Relaxed structures from a DFT study of an adlayer of atomic H on Ru(0001)

They can include metastable forms and reference structures, such as a clean host or a free molecule. Learned potentials proposed many of the starting structures, and made any amorphous part.

A slab (HRu64), relaxed in rev-vdW-DF2 with the first 32 atoms held:
65
Lattice="10.8425 0 0 -5.4212 9.3898 0 0 0 22.5" pbc="T T F"
Ru 0 1.565 6
Ru 2.711 1.565 6
Ru 5.421 1.565 6
Ru 8.132 1.565 6
Ru -1.355 3.912 6
Ru 1.355 3.912 6
Ru 4.066 3.912 6
Ru 6.777 3.912 6
Ru -2.711 6.26 6
Ru 0 6.26 6
Ru 2.711 6.26 6
Ru 5.421 6.26 6
Ru -4.066 8.607 6
Ru -1.355 8.607 6
Ru 1.355 8.607 6
Ru 4.066 8.607 6
Ru 1.355 0.783 8.138
Ru 4.066 0.783 8.138
Ru 6.777 0.783 8.138
Ru 9.487 0.783 8.138
Ru 0 3.13 8.138
Ru 2.711 3.13 8.138
Ru 5.421 3.13 8.138
Ru 8.132 3.13 8.138
Ru -1.355 5.477 8.138
Ru 1.355 5.477 8.138
Ru 4.066 5.477 8.138
Ru 6.777 5.477 8.138
Ru -2.711 7.825 8.138
Ru 0 7.825 8.138
Ru 2.711 7.825 8.138
Ru 5.421 7.825 8.138
Ru 0.006 1.562 10.267
Ru 2.717 1.562 10.272
Ru 5.427 1.561 10.273
Ru 8.137 1.563 10.265
Ru -1.349 3.91 10.267
Ru 1.362 3.908 10.268
Ru 4.071 3.908 10.272
Ru 6.782 3.908 10.269
Ru -2.703 6.256 10.267
Ru 0.005 6.256 10.267
Ru 2.716 6.256 10.267
Ru 5.427 6.255 10.266
Ru -4.059 8.604 10.266
Ru -1.349 8.604 10.269
Ru 1.36 8.603 10.265
Ru 4.071 8.604 10.272
Ru 1.368 0.788 12.331
Ru 4.067 0.778 12.332
Ru 6.77 0.786 12.331
Ru 0 3.126 12.328
Ru 2.711 3.13 12.333
Ru 5.426 3.131 12.332
Ru 8.137 3.125 12.328
Ru -1.356 5.478 12.33
Ru 1.359 5.479 12.328
Ru 4.067 5.463 12.331
Ru 6.777 5.481 12.328
Ru -2.713 7.822 12.328
Ru 0.006 7.823 12.328
Ru 9.487 0.804 12.358
Ru 2.692 7.814 12.358
Ru 5.445 7.811 12.359
H 4.081 8.599 13.408

A slab (HRu64), relaxed in rev-vdW-DF2 with the first 32 atoms held:
65
Lattice="10.8425 0 0 -5.4212 9.3898 0 0 0 22.5" pbc="T T F"
Ru 0 1.565 6
Ru 2.711 1.565 6
Ru 5.421 1.565 6
Ru 8.132 1.565 6
Ru -1.355 3.912 6
Ru 1.355 3.912 6
Ru 4.066 3.912 6
Ru 6.777 3.912 6
Ru -2.711 6.26 6
Ru 0 6.26 6
Ru 2.711 6.26 6
Ru 5.421 6.26 6
Ru -4.066 8.607 6
Ru -1.355 8.607 6
Ru 1.355 8.607 6
Ru 4.066 8.607 6
Ru 1.355 0.783 8.138
Ru 4.066 0.783 8.138
Ru 6.777 0.783 8.138
Ru 9.487 0.783 8.138
Ru 0 3.13 8.138
Ru 2.711 3.13 8.138
Ru 5.421 3.13 8.138
Ru 8.132 3.13 8.138
Ru -1.355 5.477 8.138
Ru 1.355 5.477 8.138
Ru 4.066 5.477 8.138
Ru 6.777 5.477 8.138
Ru -2.711 7.825 8.138
Ru 0 7.825 8.138
Ru 2.711 7.825 8.138
Ru 5.421 7.825 8.138
Ru 0.005 1.561 10.274
Ru 2.72 1.565 10.262
Ru 5.428 1.561 10.274
Ru 8.133 1.565 10.259
Ru -1.349 3.908 10.266
Ru 1.362 3.908 10.267
Ru 4.07 3.909 10.271
Ru 6.783 3.909 10.274
Ru -2.705 6.257 10.267
Ru 0.005 6.257 10.267
Ru 2.718 6.257 10.267
Ru 5.427 6.252 10.262
Ru -4.061 8.604 10.272
Ru -1.349 8.605 10.267
Ru 1.361 8.604 10.266
Ru 4.072 8.604 10.274
Ru 1.373 0.79 12.349
Ru 4.065 0.78 12.33
Ru 6.78 0.778 12.33
Ru 0.001 3.141 12.331
Ru 2.71 3.13 12.331
Ru 5.423 3.128 12.332
Ru 8.138 3.129 12.33
Ru -1.355 5.477 12.328
Ru 1.356 5.478 12.328
Ru 4.066 5.478 12.33
Ru 6.779 5.481 12.329
Ru -2.699 7.817 12.33
Ru 0.001 7.824 12.329
Ru 2.701 7.818 12.331
Ru 5.424 7.806 12.35
Ru 9.474 0.791 12.351
H 10.837 0.003 13.415

A slab (H4Ru64), relaxed in rev-vdW-DF2 with the first 32 atoms held:
68
Lattice="10.8425 0 0 -5.4212 9.3898 0 0 0 22.5" pbc="T T F"
Ru 0 1.565 6
Ru 2.711 1.565 6
Ru 5.421 1.565 6
Ru 8.132 1.565 6
Ru -1.355 3.912 6
Ru 1.355 3.912 6
Ru 4.066 3.912 6
Ru 6.777 3.912 6
Ru -2.711 6.26 6
Ru 0 6.26 6
Ru 2.711 6.26 6
Ru 5.421 6.26 6
Ru -4.066 8.607 6
Ru -1.355 8.607 6
Ru 1.355 8.607 6
Ru 4.066 8.607 6
Ru 1.355 0.783 8.138
Ru 4.066 0.783 8.138
Ru 6.777 0.783 8.138
Ru 9.487 0.783 8.138
Ru 0 3.13 8.138
Ru 2.711 3.13 8.138
Ru 5.421 3.13 8.138
Ru 8.132 3.13 8.138
Ru -1.355 5.477 8.138
Ru 1.355 5.477 8.138
Ru 4.066 5.477 8.138
Ru 6.777 5.477 8.138
Ru -2.711 7.825 8.138
Ru 0 7.825 8.138
Ru 2.711 7.825 8.138
Ru 5.421 7.825 8.138
Ru 0.006 1.562 10.265
Ru 2.716 1.562 10.262
Ru 5.427 1.562 10.265
Ru 8.137 1.562 10.262
Ru -1.35 3.909 10.262
Ru 1.362 3.909 10.267
Ru 4.071 3.909 10.262
Ru 6.783 3.909 10.268
Ru -2.705 6.257 10.265
Ru 0.005 6.257 10.262
Ru 2.716 6.257 10.265
Ru 5.426 6.257 10.262
Ru -4.061 8.604 10.262
Ru -1.348 8.604 10.267
Ru 1.36 8.604 10.262
Ru 4.073 8.603 10.268
Ru 1.359 0.78 12.32
Ru 6.78 0.781 12.32
Ru -1.352 5.476 12.32
Ru 4.069 5.475 12.32
Ru 4.063 0.813 12.351
Ru 9.485 0.814 12.351
Ru -0.028 3.117 12.351
Ru 2.747 3.11 12.35
Ru 5.394 3.118 12.351
Ru 8.168 3.109 12.35
Ru 1.353 5.508 12.35
Ru 6.774 5.508 12.351
Ru -2.738 7.813 12.35
Ru 0.035 7.804 12.35
Ru 2.682 7.812 12.351
Ru 5.458 7.804 12.35
H 1.374 3.901 13.371
H 6.796 3.901 13.372
H -1.335 8.597 13.372
H 4.085 8.597 13.371

A slab (H4Ru64), relaxed in rev-vdW-DF2 with the first 32 atoms held:
68
Lattice="10.8425 0 0 -5.4212 9.3898 0 0 0 22.5" pbc="T T F"
Ru 0 1.565 6
Ru 2.711 1.565 6
Ru 5.421 1.565 6
Ru 8.132 1.565 6
Ru -1.355 3.912 6
Ru 1.355 3.912 6
Ru 4.066 3.912 6
Ru 6.777 3.912 6
Ru -2.711 6.26 6
Ru 0 6.26 6
Ru 2.711 6.26 6
Ru 5.421 6.26 6
Ru -4.066 8.607 6
Ru -1.355 8.607 6
Ru 1.355 8.607 6
Ru 4.066 8.607 6
Ru 1.355 0.783 8.138
Ru 4.066 0.783 8.138
Ru 6.777 0.783 8.138
Ru 9.487 0.783 8.138
Ru 0 3.13 8.138
Ru 2.711 3.13 8.138
Ru 5.421 3.13 8.138
Ru 8.132 3.13 8.138
Ru -1.355 5.477 8.138
Ru 1.355 5.477 8.138
Ru 4.066 5.477 8.138
Ru 6.777 5.477 8.138
Ru -2.711 7.825 8.138
Ru 0 7.825 8.138
Ru 2.711 7.825 8.138
Ru 5.421 7.825 8.138
Ru 8.134 1.56 10.249
Ru 1.357 3.908 10.249
Ru 5.423 6.255 10.249
Ru -1.353 8.602 10.249
Ru 0.005 1.562 10.271
Ru 2.721 1.566 10.271
Ru 5.428 1.562 10.273
Ru -1.348 3.909 10.273
Ru 4.071 3.91 10.271
Ru 6.787 3.913 10.271
Ru -2.706 6.257 10.271
Ru 0.011 6.261 10.271
Ru 2.718 6.257 10.273
Ru -4.059 8.604 10.273
Ru 1.36 8.605 10.271
Ru 4.077 8.608 10.271
Ru 1.363 0.784 12.345
Ru 4.069 0.764 12.342
Ru 6.791 0.786 12.325
Ru 9.473 0.793 12.345
Ru 0.015 3.134 12.325
Ru 2.697 3.141 12.345
Ru 5.429 3.132 12.345
Ru 8.135 3.111 12.342
Ru -1.348 5.479 12.345
Ru 1.358 5.459 12.342
Ru 4.081 5.481 12.325
Ru 6.762 5.488 12.345
Ru -2.696 7.829 12.325
Ru -0.014 7.835 12.345
Ru 2.718 7.827 12.345
Ru 5.425 7.806 12.342
H 10.83 0 13.409
H 4.053 2.348 13.409
H 8.119 4.695 13.409
H 1.343 7.042 13.409

A slab (H4Ru64), relaxed in rev-vdW-DF2 with the first 32 atoms held:
68
Lattice="10.8425 0 0 -5.4212 9.3898 0 0 0 22.5" pbc="T T F"
Ru 0 1.565 6
Ru 2.711 1.565 6
Ru 5.421 1.565 6
Ru 8.132 1.565 6
Ru -1.355 3.912 6
Ru 1.355 3.912 6
Ru 4.066 3.912 6
Ru 6.777 3.912 6
Ru -2.711 6.26 6
Ru 0 6.26 6
Ru 2.711 6.26 6
Ru 5.421 6.26 6
Ru -4.066 8.607 6
Ru -1.355 8.607 6
Ru 1.355 8.607 6
Ru 4.066 8.607 6
Ru 1.355 0.783 8.138
Ru 4.066 0.783 8.138
Ru 6.777 0.783 8.138
Ru 9.487 0.783 8.138
Ru 0 3.13 8.138
Ru 2.711 3.13 8.138
Ru 5.421 3.13 8.138
Ru 8.132 3.13 8.138
Ru -1.355 5.477 8.138
Ru 1.355 5.477 8.138
Ru 4.066 5.477 8.138
Ru 6.777 5.477 8.138
Ru -2.711 7.825 8.138
Ru 0 7.825 8.138
Ru 2.711 7.825 8.138
Ru 5.421 7.825 8.138
Ru 0.004 1.562 10.263
Ru 2.718 1.562 10.259
Ru 5.427 1.562 10.272
Ru 8.138 1.563 10.268
Ru -1.345 3.912 10.258
Ru 1.362 3.907 10.272
Ru 4.068 3.913 10.256
Ru 6.784 3.908 10.27
Ru -2.704 6.255 10.265
Ru 0.003 6.256 10.26
Ru 2.719 6.255 10.265
Ru 5.426 6.255 10.263
Ru -4.061 8.603 10.261
Ru -1.348 8.604 10.267
Ru 1.36 8.599 10.254
Ru 4.072 8.604 10.266
Ru 1.359 0.781 12.318
Ru 6.782 0.781 12.337
Ru 2.743 3.105 12.348
Ru 5.405 3.135 12.342
Ru 8.158 3.13 12.34
Ru -1.364 5.469 12.322
Ru 4.082 5.471 12.322
Ru 6.777 5.492 12.321
Ru -2.738 7.815 12.349
Ru 0.034 7.805 12.347
Ru 2.684 7.814 12.346
Ru 5.453 7.81 12.35
Ru 4.051 0.801 12.352
Ru 9.498 0.798 12.351
Ru -0.024 3.114 12.351
Ru 1.353 5.509 12.35
H 6.774 2.358 13.408
H 1.376 3.915 13.374
H -1.335 8.583 13.38
H 4.082 8.582 13.385

A slab (H4Ru64), relaxed in rev-vdW-DF2 with the first 32 atoms held:
68
Lattice="10.8425 0 0 -5.4212 9.3898 0 0 0 22.5" pbc="T T F"
Ru 0 1.565 6
Ru 2.711 1.565 6
Ru 5.421 1.565 6
Ru 8.132 1.565 6
Ru -1.355 3.912 6
Ru 1.355 3.912 6
Ru 4.066 3.912 6
Ru 6.777 3.912 6
Ru -2.711 6.26 6
Ru 0 6.26 6
Ru 2.711 6.26 6
Ru 5.421 6.26 6
Ru -4.066 8.607 6
Ru -1.355 8.607 6
Ru 1.355 8.607 6
Ru 4.066 8.607 6
Ru 1.355 0.783 8.138
Ru 4.066 0.783 8.138
Ru 6.777 0.783 8.138
Ru 9.487 0.783 8.138
Ru 0 3.13 8.138
Ru 2.711 3.13 8.138
Ru 5.421 3.13 8.138
Ru 8.132 3.13 8.138
Ru -1.355 5.477 8.138
Ru 1.355 5.477 8.138
Ru 4.066 5.477 8.138
Ru 6.777 5.477 8.138
Ru -2.711 7.825 8.138
Ru 0 7.825 8.138
Ru 2.711 7.825 8.138
Ru 5.421 7.825 8.138
Ru -1.35 8.611 10.249
Ru 4.072 8.604 10.242
Ru 0.003 1.563 10.27
Ru 2.718 1.562 10.268
Ru 5.425 1.555 10.257
Ru 8.138 1.562 10.275
Ru -1.351 3.909 10.268
Ru 1.362 3.908 10.251
Ru 4.072 3.91 10.274
Ru 6.775 3.91 10.256
Ru -2.704 6.26 10.262
Ru 0.005 6.257 10.274
Ru 2.711 6.26 10.263
Ru 5.425 6.259 10.282
Ru -4.061 8.601 10.275
Ru 1.363 8.603 10.28
Ru 1.366 0.788 12.326
Ru 4.068 0.783 12.319
Ru 6.767 0.791 12.327
Ru 9.49 0.765 12.343
Ru 0.015 3.141 12.341
Ru 2.699 3.127 12.321
Ru 5.422 3.106 12.338
Ru 8.128 3.137 12.342
Ru -1.358 5.474 12.326
Ru 1.355 5.456 12.342
Ru 4.048 5.469 12.348
Ru -2.69 7.831 12.34
Ru -0.017 7.831 12.345
Ru 2.734 7.829 12.342
Ru 5.406 7.851 12.346
Ru 6.798 5.469 12.367
H 9.484 2.344 13.404
H 5.42 4.667 13.408
H 1.353 7.049 13.397
H -4.055 7.066 13.401

A slab (H16Ru64), relaxed in rev-vdW-DF2 with the first 32 atoms held:
80
Lattice="10.8425 0 0 -5.4212 9.3898 0 0 0 22.5" pbc="T T F"
Ru 0 1.565 6
Ru 2.711 1.565 6
Ru 5.421 1.565 6
Ru 8.132 1.565 6
Ru -1.355 3.912 6
Ru 1.355 3.912 6
Ru 4.066 3.912 6
Ru 6.777 3.912 6
Ru -2.711 6.26 6
Ru 0 6.26 6
Ru 2.711 6.26 6
Ru 5.421 6.26 6
Ru -4.066 8.607 6
Ru -1.355 8.607 6
Ru 1.355 8.607 6
Ru 4.066 8.607 6
Ru 1.355 0.783 8.138
Ru 4.066 0.783 8.138
Ru 6.777 0.783 8.138
Ru 9.487 0.783 8.138
Ru 0 3.13 8.138
Ru 2.711 3.13 8.138
Ru 5.421 3.13 8.138
Ru 8.132 3.13 8.138
Ru -1.355 5.477 8.138
Ru 1.355 5.477 8.138
Ru 4.066 5.477 8.138
Ru 6.777 5.477 8.138
Ru -2.711 7.825 8.138
Ru 0 7.825 8.138
Ru 2.711 7.825 8.138
Ru 5.421 7.825 8.138
Ru 0.005 1.562 10.255
Ru 2.715 1.562 10.255
Ru 5.426 1.562 10.255
Ru 8.137 1.562 10.255
Ru -1.35 3.91 10.255
Ru 1.361 3.91 10.255
Ru 4.071 3.91 10.255
Ru 6.782 3.91 10.255
Ru -2.706 6.257 10.255
Ru 0.005 6.257 10.255
Ru 2.716 6.257 10.255
Ru 5.426 6.257 10.255
Ru -4.061 8.605 10.255
Ru -1.35 8.605 10.255
Ru 1.36 8.605 10.255
Ru 4.071 8.605 10.255
Ru 1.361 0.779 12.37
Ru 4.073 0.779 12.37
Ru 6.783 0.779 12.37
Ru 9.494 0.778 12.37
Ru 0.006 3.126 12.369
Ru 2.717 3.127 12.369
Ru 5.428 3.126 12.369
Ru 8.138 3.126 12.37
Ru -1.349 5.474 12.37
Ru 1.362 5.474 12.369
Ru 4.072 5.474 12.37
Ru 6.783 5.474 12.37
Ru -2.704 7.821 12.369
Ru 0.006 7.821 12.37
Ru 2.717 7.821 12.37
Ru 5.428 7.822 12.369
H -1.347 2.342 13.413
H 1.365 2.342 13.415
H 4.074 2.342 13.415
H 6.787 2.342 13.414
H -2.701 4.69 13.414
H 0.009 4.691 13.414
H 2.721 4.691 13.415
H 5.429 4.692 13.414
H -4.057 7.037 13.413
H -1.346 7.037 13.414
H 1.365 7.038 13.413
H 4.074 7.036 13.414
H -5.411 9.385 13.414
H -2.702 9.385 13.414
H 0.008 9.384 13.415
H 2.72 9.384 13.415

A slab (H16Ru64), relaxed in rev-vdW-DF2 with the first 32 atoms held:
80
Lattice="10.8425 0 0 -5.4212 9.3898 0 0 0 22.5" pbc="T T F"
Ru 0 1.565 6
Ru 2.711 1.565 6
Ru 5.421 1.565 6
Ru 8.132 1.565 6
Ru -1.355 3.912 6
Ru 1.355 3.912 6
Ru 4.066 3.912 6
Ru 6.777 3.912 6
Ru -2.711 6.26 6
Ru 0 6.26 6
Ru 2.711 6.26 6
Ru 5.421 6.26 6
Ru -4.066 8.607 6
Ru -1.355 8.607 6
Ru 1.355 8.607 6
Ru 4.066 8.607 6
Ru 1.355 0.783 8.138
Ru 4.066 0.783 8.138
Ru 6.777 0.783 8.138
Ru 9.487 0.783 8.138
Ru 0 3.13 8.138
Ru 2.711 3.13 8.138
Ru 5.421 3.13 8.138
Ru 8.132 3.13 8.138
Ru -1.355 5.477 8.138
Ru 1.355 5.477 8.138
Ru 4.066 5.477 8.138
Ru 6.777 5.477 8.138
Ru -2.711 7.825 8.138
Ru 0 7.825 8.138
Ru 2.711 7.825 8.138
Ru 5.421 7.825 8.138
Ru 2.714 6.249 10.248
Ru 0.011 1.566 10.252
Ru 2.714 1.562 10.255
Ru 5.423 1.565 10.257
Ru 8.134 1.561 10.251
Ru -1.347 3.909 10.257
Ru 1.359 3.91 10.25
Ru 4.073 3.913 10.257
Ru 6.778 3.907 10.256
Ru -2.705 6.258 10.251
Ru 0.005 6.255 10.256
Ru 5.424 6.256 10.253
Ru -4.065 8.605 10.265
Ru -1.351 8.608 10.26
Ru 1.362 8.606 10.261
Ru 4.071 8.607 10.251
Ru 4.081 5.521 12.343
Ru 2.739 7.808 12.343
Ru 5.401 7.81 12.347
Ru 1.351 0.758 12.37
Ru 4.082 0.761 12.365
Ru 6.779 0.777 12.371
Ru 9.495 0.761 12.368
Ru -0.017 3.124 12.367
Ru 5.448 3.123 12.367
Ru 8.136 3.13 12.366
Ru -1.352 5.475 12.369
Ru 1.368 5.501 12.366
Ru 6.767 5.483 12.367
Ru -2.705 7.823 12.369
Ru 0.003 7.826 12.368
Ru 2.717 3.128 12.503
H -1.352 2.345 13.408
H 1.339 2.345 13.399
H 4.084 2.345 13.402
H 6.791 2.346 13.422
H -2.704 4.696 13.407
H 0.008 4.693 13.405
H 2.712 4.725 13.396
H 5.424 4.712 13.409
H -1.351 7.026 13.416
H 1.375 7.03 13.411
H 6.768 7.027 13.408
H -2.709 9.385 13.421
H 0.014 9.382 13.426
H 2.734 9.375 13.406
H 5.409 9.374 13.418
H 2.721 3.127 14.113

A slab (H16Ru64), relaxed in rev-vdW-DF2 with the first 32 atoms held:
80
Lattice="10.8425 0 0 -5.4212 9.3898 0 0 0 22.5" pbc="T T F"
Ru 0 1.565 6
Ru 2.711 1.565 6
Ru 5.421 1.565 6
Ru 8.132 1.565 6
Ru -1.355 3.912 6
Ru 1.355 3.912 6
Ru 4.066 3.912 6
Ru 6.777 3.912 6
Ru -2.711 6.26 6
Ru 0 6.26 6
Ru 2.711 6.26 6
Ru 5.421 6.26 6
Ru -4.066 8.607 6
Ru -1.355 8.607 6
Ru 1.355 8.607 6
Ru 4.066 8.607 6
Ru 1.355 0.783 8.138
Ru 4.066 0.783 8.138
Ru 6.777 0.783 8.138
Ru 9.487 0.783 8.138
Ru 0 3.13 8.138
Ru 2.711 3.13 8.138
Ru 5.421 3.13 8.138
Ru 8.132 3.13 8.138
Ru -1.355 5.477 8.138
Ru 1.355 5.477 8.138
Ru 4.066 5.477 8.138
Ru 6.777 5.477 8.138
Ru -2.711 7.825 8.138
Ru 0 7.825 8.138
Ru 2.711 7.825 8.138
Ru 5.421 7.825 8.138
Ru 8.137 1.562 10.247
Ru 0.009 1.559 10.255
Ru 2.713 1.557 10.252
Ru 5.421 1.561 10.253
Ru -1.352 3.91 10.263
Ru 1.361 3.911 10.256
Ru 4.072 3.909 10.264
Ru 6.78 3.914 10.253
Ru -2.704 6.255 10.252
Ru 0 6.26 10.258
Ru 2.715 6.256 10.256
Ru 5.429 6.262 10.252
Ru -4.063 8.606 10.251
Ru -1.348 8.604 10.252
Ru 1.358 8.606 10.263
Ru 4.075 8.603 10.255
Ru 6.781 0.805 12.342
Ru 5.445 3.116 12.345
Ru 8.114 3.115 12.341
Ru 1.347 0.799 12.365
Ru 4.099 0.808 12.366
Ru 9.477 0.789 12.367
Ru 0.006 3.128 12.367
Ru 2.717 3.131 12.369
Ru 6.771 5.435 12.366
Ru -1.337 5.455 12.365
Ru 1.361 5.474 12.369
Ru 4.068 5.472 12.369
Ru 0.028 7.821 12.365
Ru 2.715 7.821 12.367
Ru 5.403 7.824 12.365
Ru -2.704 7.821 12.496
H -0.001 0 13.41
H 2.717 0.014 13.384
H 5.425 0.02 13.413
H 8.139 0.022 13.406
H 1.355 2.336 13.419
H 4.092 2.335 13.416
H 9.472 2.331 13.406
H 0.004 4.686 13.423
H 2.72 4.69 13.421
H 5.445 4.679 13.416
H 8.116 4.683 13.413
H -1.339 7.033 13.399
H 1.365 7.044 13.423
H 4.076 7.048 13.419
H 6.766 7.029 13.383
H -2.695 7.809 14.105

A slab (H16Ru64), relaxed in rev-vdW-DF2 with the first 32 atoms held:
80
Lattice="10.8425 0 0 -5.4212 9.3898 0 0 0 22.5" pbc="T T F"
Ru 0 1.565 6
Ru 2.711 1.565 6
Ru 5.421 1.565 6
Ru 8.132 1.565 6
Ru -1.355 3.912 6
Ru 1.355 3.912 6
Ru 4.066 3.912 6
Ru 6.777 3.912 6
Ru -2.711 6.26 6
Ru 0 6.26 6
Ru 2.711 6.26 6
Ru 5.421 6.26 6
Ru -4.066 8.607 6
Ru -1.355 8.607 6
Ru 1.355 8.607 6
Ru 4.066 8.607 6
Ru 1.355 0.783 8.138
Ru 4.066 0.783 8.138
Ru 6.777 0.783 8.138
Ru 9.487 0.783 8.138
Ru 0 3.13 8.138
Ru 2.711 3.13 8.138
Ru 5.421 3.13 8.138
Ru 8.132 3.13 8.138
Ru -1.355 5.477 8.138
Ru 1.355 5.477 8.138
Ru 4.066 5.477 8.138
Ru 6.777 5.477 8.138
Ru -2.711 7.825 8.138
Ru 0 7.825 8.138
Ru 2.711 7.825 8.138
Ru 5.421 7.825 8.138
Ru 2.716 6.258 10.248
Ru 4.07 8.603 10.248
Ru 0.01 1.562 10.256
Ru 2.713 1.563 10.254
Ru 5.428 1.563 10.254
Ru 8.132 1.561 10.255
Ru -1.351 3.91 10.253
Ru 1.363 3.906 10.256
Ru 4.072 3.905 10.259
Ru 6.778 3.908 10.258
Ru -2.706 6.26 10.258
Ru 0.003 6.262 10.256
Ru 5.426 6.257 10.251
Ru -4.056 8.606 10.259
Ru -1.35 8.603 10.254
Ru 1.358 8.606 10.26
Ru 4.073 5.498 12.343
Ru 2.738 7.809 12.345
Ru 5.407 7.809 12.343
Ru 1.341 0.775 12.37
Ru 6.801 0.776 12.366
Ru 9.493 0.763 12.366
Ru 0.005 3.127 12.368
Ru 2.71 3.146 12.37
Ru 5.437 3.145 12.371
Ru 8.136 3.13 12.367
Ru -1.353 5.474 12.367
Ru 1.375 5.482 12.366
Ru 6.766 5.483 12.372
Ru -2.716 7.803 12.371
Ru 0.018 7.808 12.366
Ru 4.071 0.779 12.5
H -1.345 2.344 13.403
H 1.357 2.346 13.416
H 6.785 2.343 13.418
H 4.068 2.366 13.402
H -2.704 4.691 13.409
H 0.008 4.688 13.402
H 2.71 4.714 13.414
H 5.428 4.711 13.417
H -1.347 7.037 13.418
H 1.383 7.026 13.413
H 6.766 7.029 13.417
H -2.726 9.379 13.402
H 0.02 9.379 13.406
H 2.739 9.374 13.413
H 5.405 9.381 13.414
H 4.073 0.778 14.109

A slab (H18Ru64), relaxed in rev-vdW-DF2 with the first 32 atoms held:
82
Lattice="10.8425 0 0 -5.4212 9.3898 0 0 0 22.5" pbc="T T F"
Ru 0 1.565 6
Ru 2.711 1.565 6
Ru 5.421 1.565 6
Ru 8.132 1.565 6
Ru -1.355 3.912 6
Ru 1.355 3.912 6
Ru 4.066 3.912 6
Ru 6.777 3.912 6
Ru -2.711 6.26 6
Ru 0 6.26 6
Ru 2.711 6.26 6
Ru 5.421 6.26 6
Ru -4.066 8.607 6
Ru -1.355 8.607 6
Ru 1.355 8.607 6
Ru 4.066 8.607 6
Ru 1.355 0.783 8.138
Ru 4.066 0.783 8.138
Ru 6.777 0.783 8.138
Ru 9.487 0.783 8.138
Ru 0 3.13 8.138
Ru 2.711 3.13 8.138
Ru 5.421 3.13 8.138
Ru 8.132 3.13 8.138
Ru -1.355 5.477 8.138
Ru 1.355 5.477 8.138
Ru 4.066 5.477 8.138
Ru 6.777 5.477 8.138
Ru -2.711 7.825 8.138
Ru 0 7.825 8.138
Ru 2.711 7.825 8.138
Ru 5.421 7.825 8.138
Ru -2.701 6.258 10.25
Ru 0.002 6.257 10.25
Ru 0.006 1.56 10.253
Ru 2.717 1.554 10.255
Ru 5.421 1.556 10.256
Ru 8.132 1.564 10.254
Ru -1.353 3.919 10.261
Ru 1.361 3.914 10.254
Ru 4.071 3.914 10.254
Ru 6.778 3.912 10.257
Ru 2.711 6.258 10.251
Ru 5.43 6.26 10.25
Ru -4.063 8.609 10.25
Ru -1.351 8.605 10.256
Ru 1.361 8.607 10.251
Ru 4.07 8.602 10.255
Ru 1.35 0.799 12.364
Ru 4.074 0.827 12.364
Ru 6.792 0.8 12.364
Ru 9.491 0.783 12.362
Ru 0.005 3.127 12.361
Ru 2.714 3.126 12.363
Ru 5.431 3.128 12.368
Ru 8.132 3.127 12.367
Ru -1.349 5.435 12.361
Ru 1.373 5.458 12.361
Ru 4.073 5.473 12.366
Ru 6.771 5.456 12.362
Ru 2.742 7.823 12.358
Ru 5.4 7.822 12.36
Ru -2.72 7.819 12.478
Ru 0.022 7.819 12.475
H 0.007 0 13.411
H 2.709 0.011 13.387
H 5.421 0.009 13.388
H -1.347 2.338 13.409
H 1.355 2.339 13.415
H 4.069 2.348 13.426
H 6.788 2.339 13.424
H -2.704 4.698 13.422
H 0.01 4.696 13.419
H 2.72 4.691 13.415
H 5.429 4.69 13.418
H -1.355 7.039 13.387
H 1.384 7.038 13.391
H 4.071 7.042 13.422
H 6.754 7.044 13.387
H 2.715 9.386 13.412
H -2.697 7.791 14.087
H 0.005 7.791 14.085

A slab (H18Ru64), relaxed in rev-vdW-DF2 with the first 32 atoms held:
82
Lattice="10.8425 0 0 -5.4212 9.3898 0 0 0 22.5" pbc="T T F"
Ru 0 1.565 6
Ru 2.711 1.565 6
Ru 5.421 1.565 6
Ru 8.132 1.565 6
Ru -1.355 3.912 6
Ru 1.355 3.912 6
Ru 4.066 3.912 6
Ru 6.777 3.912 6
Ru -2.711 6.26 6
Ru 0 6.26 6
Ru 2.711 6.26 6
Ru 5.421 6.26 6
Ru -4.066 8.607 6
Ru -1.355 8.607 6
Ru 1.355 8.607 6
Ru 4.066 8.607 6
Ru 1.355 0.783 8.138
Ru 4.066 0.783 8.138
Ru 6.777 0.783 8.138
Ru 9.487 0.783 8.138
Ru 0 3.13 8.138
Ru 2.711 3.13 8.138
Ru 5.421 3.13 8.138
Ru 8.132 3.13 8.138
Ru -1.355 5.477 8.138
Ru 1.355 5.477 8.138
Ru 4.066 5.477 8.138
Ru 6.777 5.477 8.138
Ru -2.711 7.825 8.138
Ru 0 7.825 8.138
Ru 2.711 7.825 8.138
Ru 5.421 7.825 8.138
Ru 2.714 1.563 10.248
Ru 2.716 6.257 10.25
Ru 4.072 8.604 10.25
Ru 0.005 1.562 10.258
Ru 5.429 1.559 10.253
Ru 8.132 1.554 10.254
Ru -1.352 3.91 10.253
Ru 1.361 3.91 10.258
Ru 4.07 3.908 10.254
Ru 6.779 3.912 10.255
Ru -2.709 6.258 10.255
Ru 0.009 6.265 10.254
Ru 5.422 6.26 10.255
Ru -4.06 8.606 10.254
Ru -1.346 8.603 10.253
Ru 1.356 8.607 10.251
Ru 1.339 0.78 12.361
Ru 6.795 0.8 12.359
Ru 9.503 0.802 12.361
Ru 0.003 3.128 12.367
Ru 2.705 3.146 12.361
Ru 5.438 3.146 12.361
Ru 8.138 3.128 12.363
Ru -1.35 5.473 12.363
Ru 1.347 5.455 12.361
Ru 4.084 5.457 12.36
Ru 6.781 5.475 12.368
Ru -2.716 7.802 12.361
Ru -0.006 7.8 12.359
Ru 5.448 7.819 12.36
Ru 4.071 0.779 12.496
Ru 2.718 7.821 12.496
H -0.001 0 13.413
H 8.135 0.01 13.399
H -1.345 2.346 13.418
H 1.369 2.34 13.413
H 6.772 2.344 13.416
H 4.063 2.359 13.392
H -2.699 4.688 13.41
H 0.006 4.686 13.418
H 2.71 4.696 13.413
H 5.43 4.687 13.424
H -4.055 7.039 13.423
H -1.354 7.048 13.416
H 1.348 7.034 13.399
H 4.087 7.03 13.395
H -2.722 9.386 13.391
H 0.018 9.38 13.396
H 4.075 0.777 14.105
H 2.718 7.82 14.106
